Relaxed structures from a DFT study of Ga on As's site at the Ga core of the 30° Shockley partial in GaAs (F-43m)

They can include metastable forms and reference structures, such as a clean host or a free molecule. Learned potentials proposed many of the starting structures, and made any amorphous part.

The defect in the dipole's cell (As287Ga289, charge -2), relaxed in r2SCAN:
576
Lattice="21.4436 -19.6645 0.9696 20.3312 19.6645 -0.8532 0 0 16.0337" pbc="T T T"
As 12.493 9.407 -0.36
Ga 28.721 10.223 -0.287
As 17.197 6.131 -0.184
As 24.152 6.119 -0.155
Ga 19.518 6.941 -0.153
Ga 26.458 6.936 -0.209
As 19.489 9.393 -0.164
As 26.424 9.389 -0.211
Ga 14.824 10.225 -0.232
Ga 21.804 10.207 -0.159
As 14.848 12.68 -0.205
Ga 24.112 13.479 -0.151
Ga 17.265 3.681 -0.12
Ga 24.224 3.663 -0.102
As 21.805 12.662 -0.122
Ga 17.174 13.491 -0.131
As 24.139 15.933 -0.075
As 17.248 15.946 -0.044
Ga 19.572 16.772 -0.018
As 12.97 -0.456 0.141
Ga 15.217 0.413 0.052
Ga 26.876 -2.876 0.224
Ga 12.987 -2.916 0.287
Ga 31.661 -3.562 0.36
Ga 10.727 -6.305 0.47
Ga 31.637 -5.966 0.485
As 10.756 -3.895 0.476
As 8.39 -7.007 0.595
Ga 6.099 -2.898 0.72
Ga 33.904 -2.831 0.89
As 6.139 -0.424 0.859
Ga 3.899 0.445 0.967
As 41.22 -0.427 1.102
Ga 38.923 0.401 1.164
As 4.217 2.887 1.203
As 34.204 -0.371 1.324
Ga 6.578 3.694 1.265
As 6.636 6.148 1.366
Ga 34.485 3.738 1.508
As 34.523 6.186 1.538
Ga 8.982 6.945 1.555
Ga 11.341 10.266 1.631
As 11.428 2.811 1.681
As 32.188 2.986 1.675
As 13.692 6.128 1.721
Ga 29.907 6.992 1.671
As 29.889 9.435 1.693
As 9.583 -0.619 1.764
Ga 13.746 3.676 1.796
Ga 27.684 3.676 1.843
As 27.619 6.136 1.787
Ga 16.019 6.948 1.805
Ga 22.995 6.933 1.85
As 16.001 9.402 1.784
As 22.962 9.388 1.84
Ga 18.324 10.215 1.838
Ga 25.27 10.203 1.802
As 25.262 12.655 1.834
As 25.385 2.849 1.905
As 18.436 2.854 1.908
Ga 20.75 3.667 1.917
As 20.682 6.12 1.859
As 18.338 12.67 1.874
Ga 20.655 13.487 1.893
As 23.223 -0.424 2.043
As 30.03 -0.41 1.953
Ga 25.532 0.39 1.999
As 20.711 15.943 1.978
Ga 23.023 16.775 1.958
As 16.279 -0.418 2.112
Ga 11.766 0.399 2.075
Ga 18.579 0.405 2.067
As 18.723 -16.794 2.212
Ga 21.032 -15.961 2.177
As 21.04 -3.688 2.187
Ga 16.409 -2.871 2.215
Ga 23.357 -2.877 2.186
Ga 30.402 -2.866 2.236
As 21.102 -13.505 2.252
Ga 16.492 -12.672 2.314
Ga 23.421 -12.684 2.26
As 16.499 -10.221 2.336
As 23.446 -10.229 2.288
Ga 18.808 -9.408 2.29
Ga 25.773 -9.408 2.326
As 18.787 -6.955 2.273
As 25.771 -6.955 2.302
Ga 21.101 -6.141 2.254
Ga 28.104 -6.116 2.349
As 14.115 -3.705 2.306
As 28.034 -3.662 2.294
Ga 14.154 -6.159 2.352
Ga 9.556 -3.007 2.408
Ga 32.173 0.629 2.352
As 30.454 -10.251 2.477
Ga 11.874 -9.442 2.467
As 11.86 -6.998 2.495
As 32.796 -6.95 2.521
Ga 7.232 -6.199 2.614
As 7.251 -3.754 2.67
Ga 7.492 0.419 2.746
Ga 35.121 -6.136 2.761
As 35.21 -3.679 2.839
Ga 37.542 -2.901 2.954
As 2.831 -0.423 2.976
Ga 0.544 0.418 3.038
As 37.794 -0.44 3.159
Ga 35.515 0.383 3.26
As 7.795 2.831 3.257
As 35.619 2.87 3.473
Ga 10.17 3.594 3.606
As 10.166 6.075 3.592
Ga 33.375 6.986 3.561
Ga 31.08 3.839 3.686
As 31.048 6.259 3.679
Ga 12.5 6.927 3.705
As 12.504 9.391 3.656
Ga 28.735 10.223 3.717
As 14.93 2.851 3.844
As 28.831 2.874 3.844
As 17.193 6.123 3.824
Ga 26.465 6.947 3.796
As 19.491 9.392 3.842
As 26.43 9.401 3.795
Ga 14.829 10.223 3.78
Ga 21.807 10.209 3.849
As 14.85 12.682 3.805
As 21.92 2.849 3.93
Ga 17.257 3.67 3.892
Ga 24.226 3.664 3.903
As 24.16 6.121 3.851
Ga 19.514 6.937 3.856
As 21.817 12.667 3.884
Ga 17.178 13.486 3.886
Ga 24.128 13.489 3.856
As 24.182 15.949 3.929
Ga 22.067 0.396 4.038
Ga 28.918 0.388 3.958
As 17.25 15.941 3.984
Ga 19.567 16.771 4.002
As 19.768 -0.421 4.061
As 26.629 -0.425 4.053
Ga 15.059 0.409 4.085
As 22.181 -16.783 4.174
Ga 17.576 -15.962 4.236
Ga 24.508 -15.949 4.184
As 17.575 -3.693 4.215
As 24.509 -3.693 4.226
Ga 19.878 -2.873 4.182
Ga 26.832 -2.877 4.244
As 12.733 -0.435 4.198
As 17.638 -13.502 4.301
As 24.583 -13.495 4.267
Ga 19.946 -12.683 4.265
Ga 26.917 -12.675 4.328
As 19.963 -10.227 4.292
As 26.955 -10.217 4.345
Ga 22.28 -9.41 4.288
As 15.325 -6.965 4.34
As 22.264 -6.957 4.269
Ga 17.63 -6.145 4.278
Ga 24.588 -6.145 4.287
Ga 12.939 -2.884 4.298
As 13.047 -10.241 4.439
Ga 15.346 -9.414 4.352
Ga 29.293 -9.388 4.45
As 29.31 -6.92 4.394
As 31.667 -3.579 4.405
Ga 10.669 -6.142 4.487
Ga 31.657 -6.054 4.487
As 10.636 -3.661 4.499
As 8.383 -6.992 4.603
Ga 6.168 -2.899 4.722
As 6.415 -0.435 4.817
Ga 32.254 0.635 4.84
Ga 34.04 -2.867 4.851
Ga 4.087 0.42 4.939
As 41.157 -0.426 5.135
Ga 38.865 0.409 5.208
As 4.247 2.876 5.201
As 34.381 -0.44 5.28
Ga 6.595 3.684 5.258
As 6.648 6.144 5.362
Ga 34.504 3.751 5.492
As 34.529 6.194 5.549
As 32.225 2.965 5.634
Ga 8.99 6.941 5.555
Ga 11.339 10.259 5.626
As 11.387 2.786 5.713
As 13.684 6.104 5.738
Ga 29.901 7.003 5.708
As 29.887 9.442 5.714
Ga 13.729 3.646 5.816
Ga 27.669 3.69 5.827
As 27.612 6.147 5.799
Ga 16.014 6.934 5.814
As 16.003 9.391 5.792
As 22.962 9.385 5.847
Ga 18.328 10.206 5.846
Ga 25.268 10.199 5.81
As 25.257 12.649 5.847
As 30.239 -0.361 5.931
As 18.441 2.853 5.913
As 25.374 2.853 5.917
Ga 20.753 3.667 5.923
As 20.684 6.119 5.865
Ga 22.996 6.932 5.854
As 18.347 12.661 5.881
Ga 20.663 13.485 5.898
Ga 18.596 0.404 6.037
Ga 25.489 0.395 6.04
As 20.726 15.941 5.979
Ga 23.036 16.782 5.954
As 16.303 -0.426 6.057
As 23.192 -0.425 6.073
As 18.715 -16.789 6.226
Ga 21.027 -15.957 6.19
As 21.028 -3.689 6.207
Ga 16.409 -2.877 6.207
Ga 23.341 -2.878 6.207
As 21.1 -13.5 6.262
Ga 16.498 -12.67 6.321
Ga 23.42 -12.673 6.27
As 16.5 -10.219 6.349
As 23.452 -10.219 6.296
Ga 18.808 -9.407 6.303
Ga 25.781 -9.4 6.338
As 18.785 -6.955 6.288
As 25.781 -6.943 6.309
Ga 14.158 -6.163 6.346
Ga 21.098 -6.142 6.268
As 14.116 -3.711 6.283
As 28.079 -3.655 6.279
Ga 30.426 -2.8 6.315
Ga 11.627 0.388 6.272
Ga 11.873 -9.446 6.442
As 11.862 -7.003 6.436
Ga 28.118 -6.115 6.371
As 30.455 -10.252 6.485
As 32.796 -6.936 6.546
Ga 7.227 -6.212 6.632
Ga 9.524 -3.005 6.624
As 7.227 -3.772 6.713
Ga 35.134 -6.148 6.779
As 35.182 -3.689 6.887
As 2.872 -0.415 6.917
Ga 7.35 0.439 6.946
Ga 37.527 -2.886 6.963
Ga 0.579 0.42 6.997
As 37.703 -0.421 7.207
As 9.517 -0.612 7.255
Ga 35.397 0.43 7.338
As 7.758 2.857 7.285
As 35.595 2.894 7.486
Ga 10.15 3.61 7.628
As 10.157 6.086 7.604
Ga 33.366 6.991 7.57
Ga 31.085 3.719 7.67
As 31.065 6.177 7.676
Ga 12.495 6.935 7.708
As 12.499 9.403 7.658
Ga 28.721 10.224 7.73
As 14.955 2.843 7.85
As 28.811 2.88 7.833
As 17.201 6.127 7.832
Ga 26.454 6.943 7.809
As 26.423 9.394 7.806
Ga 14.834 10.215 7.785
As 14.859 12.673 7.815
Ga 29.012 0.428 7.9
As 21.912 2.848 7.942
Ga 17.266 3.678 7.897
Ga 24.219 3.666 7.915
As 24.15 6.121 7.862
Ga 19.521 6.938 7.864
As 19.494 9.39 7.852
Ga 21.808 10.205 7.858
As 21.81 12.659 7.894
Ga 17.188 13.485 7.887
Ga 24.116 13.478 7.866
As 24.146 15.933 7.94
As 26.702 -0.414 8.027
As 17.256 15.941 7.976
Ga 19.583 16.774 8
As 19.721 -0.419 8.079
Ga 15.219 0.408 8.068
Ga 22.025 0.395 8.058
As 22.191 -16.783 8.175
Ga 24.518 -15.951 8.183
As 17.552 -3.689 8.228
As 24.542 -3.684 8.222
Ga 19.856 -2.871 8.194
Ga 26.873 -2.866 8.249
As 12.971 -0.458 8.158
Ga 17.572 -15.965 8.251
As 17.635 -13.505 8.312
As 24.588 -13.497 8.267
Ga 19.945 -12.684 8.276
Ga 26.923 -12.687 8.331
As 19.967 -10.227 8.301
Ga 22.285 -9.408 8.298
As 22.273 -6.954 8.277
Ga 17.616 -6.143 8.289
Ga 24.599 -6.138 8.299
Ga 12.986 -2.918 8.304
As 13.023 -10.221 8.448
As 26.955 -10.225 8.354
Ga 15.333 -9.414 8.361
As 15.308 -6.961 8.352
As 29.3 -6.93 8.415
As 31.646 -3.588 8.415
Ga 29.292 -9.401 8.464
Ga 10.727 -6.305 8.486
Ga 31.637 -6.067 8.514
As 10.756 -3.895 8.493
As 8.39 -7.006 8.612
Ga 6.105 -2.898 8.736
Ga 34.001 -2.821 8.889
As 6.141 -0.424 8.876
Ga 3.902 0.447 8.985
As 41.221 -0.424 9.12
Ga 38.924 0.404 9.185
As 4.22 2.888 9.221
As 34.161 -0.374 9.309
Ga 6.581 3.694 9.282
As 6.638 6.149 9.384
Ga 34.484 3.737 9.527
As 34.521 6.183 9.555
Ga 8.985 6.939 9.573
Ga 11.337 10.259 9.636
As 11.429 2.808 9.698
As 32.185 2.986 9.69
As 13.697 6.117 9.732
Ga 29.906 6.992 9.687
As 29.888 9.434 9.71
As 9.583 -0.621 9.781
Ga 13.749 3.667 9.81
As 27.617 6.139 9.8
Ga 16.022 6.943 9.82
As 16.007 9.396 9.801
Ga 25.269 10.205 9.821
As 18.435 2.853 9.926
As 25.38 2.851 9.92
Ga 20.749 3.667 9.936
Ga 27.677 3.681 9.855
As 20.682 6.12 9.878
Ga 22.994 6.934 9.868
As 22.962 9.388 9.859
Ga 18.33 10.21 9.853
As 18.346 12.664 9.891
As 25.263 12.656 9.853
Ga 20.661 13.485 9.909
As 30.038 -0.417 9.962
Ga 25.521 0.393 10.02
As 20.723 15.941 9.99
Ga 23.031 16.775 9.971
As 16.279 -0.42 10.13
As 23.215 -0.424 10.058
Ga 11.767 0.396 10.092
Ga 18.578 0.405 10.085
As 18.726 -16.793 10.23
Ga 21.035 -15.96 10.195
As 21.036 -3.688 10.202
Ga 16.406 -2.872 10.234
Ga 23.351 -2.877 10.203
As 21.103 -13.504 10.269
Ga 16.492 -12.675 10.331
Ga 23.423 -12.682 10.278
As 23.45 -10.227 10.305
Ga 18.807 -9.409 10.307
Ga 25.778 -9.408 10.348
As 18.786 -6.956 10.289
As 25.772 -6.953 10.321
Ga 21.1 -6.141 10.271
As 14.113 -3.705 10.324
As 28.056 -3.675 10.301
Ga 30.396 -2.835 10.348
As 16.498 -10.223 10.352
Ga 14.153 -6.159 10.369
Ga 28.106 -6.129 10.399
Ga 9.557 -3.007 10.425
Ga 32.163 0.644 10.407
As 30.453 -10.253 10.501
Ga 11.872 -9.442 10.485
As 11.858 -6.998 10.513
As 32.794 -6.935 10.56
Ga 7.233 -6.199 10.632
As 7.253 -3.754 10.687
Ga 35.136 -6.151 10.78
Ga 7.493 0.418 10.762
As 35.189 -3.695 10.876
Ga 37.542 -2.9 10.961
As 2.832 -0.423 10.992
Ga 0.544 0.418 11.057
As 37.782 -0.442 11.173
Ga 35.49 0.349 11.286
As 7.795 2.83 11.274
As 35.61 2.847 11.483
Ga 10.17 3.592 11.622
As 10.165 6.072 11.61
Ga 33.374 6.985 11.579
Ga 31.078 3.838 11.704
As 31.046 6.257 11.694
Ga 12.501 6.921 11.708
As 12.504 9.383 11.656
Ga 28.735 10.223 11.735
As 28.829 2.868 11.844
As 17.192 6.123 11.843
Ga 26.464 6.947 11.813
As 26.43 9.4 11.813
Ga 14.828 10.22 11.79
As 14.849 12.678 11.827
As 21.919 2.849 11.948
As 14.93 2.85 11.862
Ga 17.257 3.67 11.911
Ga 24.225 3.665 11.922
As 24.16 6.121 11.868
Ga 19.514 6.937 11.875
As 19.491 9.392 11.862
Ga 21.807 10.209 11.867
As 21.818 12.666 11.902
Ga 17.177 13.485 11.896
Ga 24.128 13.49 11.874
As 24.183 15.949 11.947
Ga 28.903 0.386 11.981
As 17.255 15.939 11.984
Ga 19.57 16.77 12.005
As 19.768 -0.421 12.078
As 26.619 -0.431 12.062
Ga 15.06 0.409 12.103
Ga 22.066 0.397 12.057
As 22.181 -16.784 12.192
Ga 24.508 -15.95 12.201
As 17.575 -3.693 12.233
As 24.519 -3.694 12.226
Ga 19.878 -2.873 12.199
As 12.734 -0.435 12.216
Ga 17.569 -15.972 12.253
As 17.634 -13.51 12.318
As 24.582 -13.496 12.285
Ga 19.942 -12.687 12.282
Ga 26.916 -12.677 12.348
As 19.961 -10.23 12.308
Ga 22.278 -9.412 12.305
As 22.263 -6.959 12.284
Ga 17.629 -6.145 12.295
Ga 24.587 -6.146 12.312
Ga 12.939 -2.884 12.317
Ga 26.846 -2.882 12.278
As 26.953 -10.219 12.367
Ga 15.345 -9.415 12.368
As 15.324 -6.966 12.357
As 29.305 -6.925 12.431
As 31.635 -3.571 12.419
As 13.046 -10.242 12.455
Ga 29.291 -9.393 12.481
Ga 10.669 -6.141 12.505
Ga 31.647 -6.052 12.538
As 10.636 -3.661 12.518
As 8.382 -6.992 12.62
Ga 6.168 -2.899 12.74
As 6.415 -0.435 12.834
Ga 34.023 -2.872 12.902
Ga 32.227 0.632 12.895
Ga 4.086 0.418 12.955
As 41.149 -0.428 13.148
Ga 38.855 0.405 13.231
As 4.245 2.874 13.219
As 34.359 -0.442 13.314
Ga 6.593 3.682 13.275
As 6.646 6.139 13.38
Ga 34.504 3.747 13.506
As 34.529 6.191 13.563
Ga 8.986 6.942 13.572
Ga 11.342 10.256 13.624
As 11.386 2.788 13.73
As 32.223 2.97 13.654
Ga 29.902 7.002 13.725
As 29.887 9.441 13.73
Ga 13.726 3.651 13.831
Ga 27.673 3.682 13.84
As 13.679 6.11 13.751
As 27.614 6.14 13.811
Ga 16.01 6.938 13.83
As 15.997 9.394 13.809
Ga 25.268 10.198 13.829
As 30.202 -0.366 13.92
As 25.377 2.849 13.931
As 18.441 2.854 13.931
Ga 20.754 3.667 13.942
As 20.684 6.12 13.884
Ga 22.996 6.932 13.872
As 22.96 9.385 13.866
Ga 18.322 10.209 13.862
As 25.256 12.649 13.866
As 18.341 12.664 13.898
Ga 20.658 13.486 13.913
As 20.719 15.942 13.992
Ga 23.03 16.781 13.969
As 16.304 -0.424 14.076
As 23.196 -0.427 14.088
Ga 18.597 0.405 14.056
Ga 25.494 0.391 14.063
As 18.711 -16.792 14.242
Ga 21.023 -15.959 14.206
As 21.036 -3.69 14.218
Ga 16.41 -2.876 14.225
Ga 23.352 -2.88 14.218
As 21.096 -13.503 14.278
Ga 16.498 -12.671 14.337
Ga 23.415 -12.676 14.287
As 23.447 -10.222 14.312
Ga 18.808 -9.408 14.319
As 18.785 -6.955 14.303
As 25.778 -6.946 14.327
Ga 21.099 -6.142 14.284
As 14.117 -3.71 14.301
As 28.086 -3.645 14.281
Ga 11.626 0.389 14.289
As 16.5 -10.219 14.365
Ga 25.775 -9.401 14.359
Ga 14.159 -6.163 14.363
Ga 28.113 -6.104 14.415
Ga 30.457 -2.791 14.427
As 30.454 -10.256 14.509
Ga 11.874 -9.446 14.459
As 11.862 -7.003 14.454
As 32.787 -6.964 14.573
Ga 9.522 -3.005 14.642
Ga 7.226 -6.212 14.65
As 7.225 -3.772 14.732
Ga 35.113 -6.137 14.789
As 35.19 -3.687 14.922
As 2.869 -0.416 14.932
Ga 37.519 -2.898 14.959
Ga 0.574 0.416 15.011
Ga 7.349 0.439 14.964
As 37.697 -0.429 15.224
As 9.516 -0.612 15.272
As 7.757 2.857 15.303
Ga 35.394 0.432 15.378
As 35.597 2.898 15.499
Ga 10.148 3.614 15.645
As 10.155 6.088 15.621
Ga 33.368 6.991 15.587
Ga 31.084 3.723 15.693
As 31.067 6.18 15.693
Ga 12.492 6.944 15.724
As 28.81 2.885 15.848
Ga 29.025 0.435 15.921
As 14.951 2.85 15.868
As 26.711 -0.416 16.043
As 21.916 2.847 15.959
As 19.725 -0.419 16.096
Ga 22.032 0.392 16.075
As 22.186 -16.788 16.191
Ga 24.512 -15.958 16.199
As 17.558 -3.688 16.243
As 24.54 -3.684 16.236
Ga 19.865 -2.871 16.209
Ga 17.57 -15.963 16.267
As 17.635 -13.503 16.329
As 24.579 -13.506 16.284
Ga 19.944 -12.684 16.293
Ga 26.912 -12.697 16.347
As 19.966 -10.228 16.318
Ga 22.283 -9.409 16.315
As 22.271 -6.955 16.293
Ga 17.618 -6.142 16.306
Ga 24.596 -6.138 16.315
As 26.942 -10.242 16.37
Ga 15.334 -9.413 16.378
As 15.31 -6.96 16.369
As 29.313 -6.949 16.427
As 13.025 -10.221 16.464
Ga 29.269 -9.397 16.479
